Relaxed surfaces of BiAs5Nb6O30 (P-4)

Miller indices refer to the conventional cell with roughly a = 6.5 Å, c = 12.3 Å. A slab's termination, or an adsorbate's site, needn't be the most stable one. Unless it was free, the lattice is the bulk crystal's, which may come from another functional.

A (001) slab (5 As, 1 Bi, 6 Nb and 30 O atoms), relaxed in r2SCAN+rVV10 with the first 15 atoms held:
42
Lattice="6.5543 0 0 0 6.5543 0 0 0 28.8976" pbc="T T F"
Nb 3.277 0 11.704
Nb 0 3.277 13.282
O 3.277 0 13.475
O 6.165 1.327 13.531
O 1.947 2.907 13.535
O 4.608 3.648 13.535
O 0.39 5.228 13.531
As 0 0 14.492
As 3.277 3.277 14.492
O 1.329 0.378 15.443
O 3.648 1.946 15.445
O 2.907 4.609 15.445
O 5.225 6.177 15.443
O 0 3.277 15.55
Nb 3.277 0 15.688
O 0 3.277 7.174
Nb 0 3.277 8.856
O 5.908 1.396 8.998
O 0.646 5.159 8.998
O 1.957 2.773 9.323
O 4.597 3.782 9.323
Bi 0 0 10.197
As 3.277 3.277 10.243
O 3.755 1.899 11.147
O 2.8 4.655 11.147
O 1.476 0.571 11.367
O 5.078 5.983 11.367
O 0 3.277 11.528
Nb 0 3.277 17.294
O 3.277 0 17.438
O 6.215 1.371 17.719
O 1.906 2.938 17.719
O 4.648 3.617 17.719
O 0.34 5.183 17.719
As 0 0 18.662
As 3.277 3.277 18.662
O 1.31 0.376 19.612
O 3.653 1.967 19.612
O 2.902 4.587 19.612
O 5.245 6.179 19.612
Nb 3.277 0 19.908
O 3.277 0 21.59

A (001) slab (5 As, 1 Bi, 6 Nb and 30 O atoms), relaxed in r2SCAN+rVV10:
42
Lattice="6.5543 0 0 0 6.5543 0 0 0 28.8431" pbc="T T F"
O 0 3.277 7.235
Nb 0 3.277 8.918
O 6.179 1.308 9.233
O 1.968 2.908 9.232
O 4.586 3.647 9.232
O 0.376 5.246 9.233
As 0 0 10.186
As 3.277 3.277 10.188
O 1.369 0.351 11.137
O 3.613 1.909 11.141
O 2.941 4.645 11.141
O 5.186 6.203 11.137
O 0 3.277 11.33
Nb 3.277 0 11.59
Nb 0 3.277 13.067
O 5.95 1.426 13.226
O 0.605 5.129 13.226
O 3.277 0 13.334
O 1.948 2.791 13.483
O 4.606 3.763 13.483
Bi 0 0 14.422
As 3.277 3.277 14.422
O 3.763 1.948 15.36
O 2.791 4.606 15.36
O 0 3.277 15.509
O 1.426 0.605 15.617
O 5.129 5.95 15.617
Nb 3.277 0 15.776
Nb 0 3.277 17.253
O 3.277 0 17.513
O 6.203 1.369 17.706
O 1.909 2.941 17.703
O 4.645 3.613 17.703
O 0.351 5.186 17.706
As 0 0 18.657
As 3.277 3.277 18.656
O 1.308 0.376 19.61
O 3.647 1.968 19.611
O 2.908 4.586 19.611
O 5.246 6.179 19.61
Nb 3.277 0 19.925
O 3.277 0 21.608

A (001) slab (10 As, 2 Bi, 12 Nb and 60 O atoms), relaxed in r2SCAN+rVV10 with the first 48 atoms held:
84
Lattice="6.5543 0 0 0 6.5543 0 0 0 40.9923" pbc="T T F"
O 1.941 2.774 13.504
O 4.614 3.78 13.504
Bi 0 0 14.422
As 3.277 3.277 14.422
O 3.78 1.941 15.339
O 2.774 4.614 15.339
O 0 3.277 15.496
O 1.447 0.637 15.567
O 5.107 5.917 15.567
Nb 3.277 0 15.693
Nb 0 3.277 17.271
O 3.277 0 17.464
O 6.165 1.327 17.52
O 1.947 2.907 17.525
O 4.608 3.648 17.525
O 0.39 5.228 17.52
As 0 0 18.481
As 3.277 3.277 18.481
O 1.329 0.378 19.432
O 3.648 1.946 19.434
O 2.907 4.609 19.434
O 5.225 6.177 19.432
O 0 3.277 19.539
Nb 3.277 0 19.677
Nb 0 3.277 21.315
O 3.277 0 21.453
O 6.177 1.329 21.56
O 1.946 2.907 21.558
O 4.609 3.648 21.558
O 0.378 5.225 21.56
As 0 0 22.512
As 3.277 3.277 22.511
O 1.327 0.39 23.472
O 3.648 1.947 23.468
O 0 3.277 23.528
O 2.907 4.608 23.468
O 5.228 6.165 23.472
Nb 3.277 0 23.721
Nb 0 3.277 25.299
O 5.917 1.447 25.425
O 0.637 5.107 25.425
O 3.277 0 25.497
O 1.941 2.774 25.653
O 4.614 3.78 25.653
Bi 0 0 26.571
As 3.277 3.277 26.571
O 3.78 1.941 27.488
O 2.774 4.614 27.488
O 0 3.277 7.27
Nb 0 3.277 8.954
O 6.172 1.307 9.256
O 1.969 2.902 9.257
O 4.585 3.652 9.257
O 0.382 5.247 9.256
As 0 0 10.207
As 3.277 3.277 10.211
O 1.374 0.356 11.151
O 3.616 1.908 11.163
O 2.938 4.647 11.163
O 5.181 6.198 11.151
O 0 3.277 11.362
Nb 3.277 0 11.604
Nb 0 3.277 13.107
O 5.938 1.421 13.226
O 0.616 5.134 13.226
O 3.277 0 13.353
O 0 3.277 27.639
O 1.421 0.616 27.767
O 5.134 5.938 27.767
Nb 3.277 0 27.885
Nb 0 3.277 29.388
O 3.277 0 29.63
O 6.198 1.374 29.842
O 1.908 2.938 29.83
O 4.647 3.616 29.83
O 0.356 5.181 29.842
As 0 0 30.786
As 3.277 3.277 30.782
O 1.307 0.382 31.736
O 3.652 1.969 31.735
O 2.902 4.585 31.735
O 5.247 6.172 31.736
Nb 3.277 0 32.039
O 3.277 0 33.722

A (001) slab (10 As, 2 Bi, 12 Nb and 60 O atoms), relaxed in r2SCAN+rVV10 with the first 53 atoms held:
84
Lattice="6.5543 0 0 0 6.5543 0 0 0 41.0469" pbc="T T F"
O 3.277 0 13.475
O 6.165 1.327 13.531
O 1.947 2.907 13.535
O 4.608 3.648 13.535
O 0.39 5.228 13.531
As 0 0 14.492
As 3.277 3.277 14.492
O 1.329 0.378 15.443
O 3.648 1.946 15.445
O 2.907 4.609 15.445
O 5.225 6.177 15.443
O 0 3.277 15.55
Nb 3.277 0 15.688
Nb 0 3.277 17.326
O 3.277 0 17.464
O 6.177 1.329 17.571
O 1.946 2.907 17.569
O 4.609 3.648 17.569
O 0.378 5.225 17.571
As 0 0 18.523
As 3.277 3.277 18.522
O 1.327 0.39 19.483
O 3.648 1.947 19.479
O 0 3.277 19.539
O 2.907 4.608 19.479
O 5.228 6.165 19.483
Nb 3.277 0 19.732
Nb 0 3.277 21.31
O 5.917 1.447 21.436
O 0.637 5.107 21.436
O 3.277 0 21.508
O 1.941 2.774 21.664
O 4.614 3.78 21.664
Bi 0 0 22.582
As 3.277 3.277 22.582
O 3.78 1.941 23.499
O 2.774 4.614 23.499
O 1.447 0.637 23.727
O 0 3.277 23.656
O 5.107 5.917 23.727
Nb 3.277 0 23.853
Nb 0 3.277 25.431
O 3.277 0 25.624
O 6.165 1.327 25.68
O 1.947 2.907 25.685
O 4.608 3.648 25.685
O 0.39 5.228 25.68
As 0 0 26.641
As 3.277 3.277 26.642
O 1.329 0.378 27.592
O 3.648 1.946 27.594
O 2.907 4.609 27.594
O 5.225 6.177 27.592
O 0 3.277 7.191
Nb 0 3.277 8.874
O 5.907 1.394 9.012
O 0.647 5.16 9.012
O 1.959 2.773 9.338
O 4.596 3.782 9.338
Bi 0 0 10.211
As 3.277 3.277 10.261
O 3.755 1.901 11.168
O 2.8 4.654 11.168
O 1.476 0.568 11.386
O 5.078 5.986 11.386
O 0 3.277 11.499
Nb 3.277 0 11.73
Nb 0 3.277 13.254
O 0 3.277 27.705
Nb 3.277 0 27.861
Nb 0 3.277 29.451
O 3.277 0 29.612
O 6.215 1.371 29.877
O 1.906 2.938 29.877
O 4.649 3.617 29.877
O 0.34 5.183 29.877
As 0 0 30.821
As 3.277 3.277 30.821
O 1.309 0.376 31.771
O 3.653 1.968 31.771
O 2.901 4.586 31.771
O 5.245 6.178 31.771
Nb 3.277 0 32.067
O 3.277 0 33.75
